Relaxed structures: Hf10Ga6N

Shear strain was applied to Hf10Ga6N between [11-20] and [1-100]. The strain is the decrease of the right angle between them, in hundredths of a radian. Indices refer to the conventional cell of the ordered crystal (P-31m). Only the atoms relaxed in the strained cells.

Hf10Ga6N (P-31m), relaxed in PBEsol (VASP):
{"group": "P-31m", "cell": {"a": 7.897, "c": 5.585}, "sites": [["Ga", "6k", 0, 0.3975, 0.7462], ["Hf", "2c", "1/3", "2/3", 0], ["Hf", "2d", "1/3", "2/3", 0.5], ["Hf", "6k", 0, 0.2335, 0.2403], ["N", "1a", 0, 0, 0]]}

Hf10Ga6N (P-31m), +0.75% shear strain between [11-20] and [1-100], relaxed in r2SCAN (VASP):
{"group": "P-1", "cell": {"a": 5.655, "b": 7.898, "c": 7.924, "alpha": 119.68, "beta": 90.0, "gamma": 90.0}, "sites": [["Ga", "2i", 0.2515, 0.3985, 0.0003], ["Ga", "2i", 0.2524, 0.0006, 0.3979], ["Ga", "2i", 0.2562, 0.6035, 0.6033], ["Hf", "2i", 0, 0.3339, 0.6655], ["Hf", "2i", 0.2388, 0.235, 0.2347], ["Hf", "2i", 0.2394, 0.0006, 0.7659], ["Hf", "2i", 0.2398, 0.7661, 0.0003], ["Hf", "2i", 0.5, 0.3328, 0.6679], ["N", "1a", 0, 0, 0]]}

Hf10Ga6N (P-31m), +0.75% shear strain between [11-20] and [1-100], relaxed in PBEsol (VASP):
{"group": "P-1", "cell": {"a": 5.585, "b": 7.871, "c": 7.897, "alpha": 119.68, "beta": 90.0, "gamma": 90.0}, "sites": [["Ga", "2i", 0.2525, 0.3985, 0.0003], ["Ga", "2i", 0.2537, 0.0005, 0.3978], ["Ga", "2i", 0.2551, 0.6035, 0.6032], ["Hf", "2i", 0, 0.3334, 0.6658], ["Hf", "2i", 0.2396, 0.234, 0.2337], ["Hf", "2i", 0.2403, 0.0007, 0.7668], ["Hf", "2i", 0.2411, 0.767, 0.0003], ["Hf", "2i", 0.5, 0.3333, 0.6675], ["N", "1a", 0, 0, 0]]}

Hf10Ga6N (P-31m), +1.5% shear strain between [11-20] and [1-100], relaxed in r2SCAN (VASP):
{"group": "P-1", "cell": {"a": 5.655, "b": 7.873, "c": 7.924, "alpha": 119.35, "beta": 90.0, "gamma": 90.0}, "sites": [["Ga", "2i", 0.2501, 0.3995, 0.0005], ["Ga", "2i", 0.2522, 0.0011, 0.3982], ["Ga", "2i", 0.2581, 0.6046, 0.6041], ["Hf", "2i", 0, 0.3342, 0.6645], ["Hf", "2i", 0.2384, 0.2356, 0.2349], ["Hf", "2i", 0.2393, 0.0013, 0.7662], ["Hf", "2i", 0.2404, 0.7667, 0.0006], ["Hf", "2i", 0.5, 0.6674, 0.3311], ["N", "1a", 0, 0, 0]]}

Hf10Ga6N (P-31m), +1.5% shear strain between [11-20] and [1-100], relaxed in PBEsol (VASP):
{"group": "P-1", "cell": {"a": 5.585, "b": 7.846, "c": 7.897, "alpha": 119.35, "beta": 90.0, "gamma": 90.0}, "sites": [["Ga", "2i", 0.251, 0.3996, 0.0005], ["Ga", "2i", 0.2542, 0.0011, 0.3981], ["Ga", "2i", 0.2561, 0.6047, 0.6041], ["Hf", "2i", 0, 0.3332, 0.6649], ["Hf", "2i", 0.239, 0.2345, 0.2338], ["Hf", "2i", 0.2402, 0.0014, 0.7672], ["Hf", "2i", 0.2419, 0.7677, 0.0007], ["Hf", "2i", 0.5, 0.6664, 0.3316], ["N", "1a", 0, 0, 0]]}

Hf10Ga6N (P-31m), +2.25% shear strain between [11-20] and [1-100], relaxed in r2SCAN (VASP):
{"group": "P-1", "cell": {"a": 5.655, "b": 7.847, "c": 7.924, "alpha": 119.03, "beta": 90.0, "gamma": 90.0}, "sites": [["Ga", "2i", 0.249, 0.4004, 0.0007], ["Ga", "2i", 0.2522, 0.0016, 0.3986], ["Ga", "2i", 0.2593, 0.6055, 0.6047], ["Hf", "2i", 0, 0.3342, 0.6638], ["Hf", "2i", 0.2381, 0.236, 0.2351], ["Hf", "2i", 0.2392, 0.0019, 0.7665], ["Hf", "2i", 0.241, 0.7674, 0.0009], ["Hf", "2i", 0.5, 0.6673, 0.3302], ["N", "1a", 0, 0, 0]]}

Hf10Ga6N (P-31m), +2.25% shear strain between [11-20] and [1-100], relaxed in PBEsol (VASP):
{"group": "P-1", "cell": {"a": 5.585, "b": 7.82, "c": 7.898, "alpha": 119.03, "beta": 90.0, "gamma": 90.0}, "sites": [["Ga", "2i", 0.2497, 0.4006, 0.0006], ["Ga", "2i", 0.2545, 0.0016, 0.3985], ["Ga", "2i", 0.2571, 0.6057, 0.6048], ["Hf", "2i", 0, 0.3331, 0.6642], ["Hf", "2i", 0.2384, 0.235, 0.2339], ["Hf", "2i", 0.2401, 0.0022, 0.7675], ["Hf", "2i", 0.2428, 0.7683, 0.0011], ["Hf", "2i", 0.5, 0.6662, 0.3308], ["N", "1a", 0, 0, 0]]}
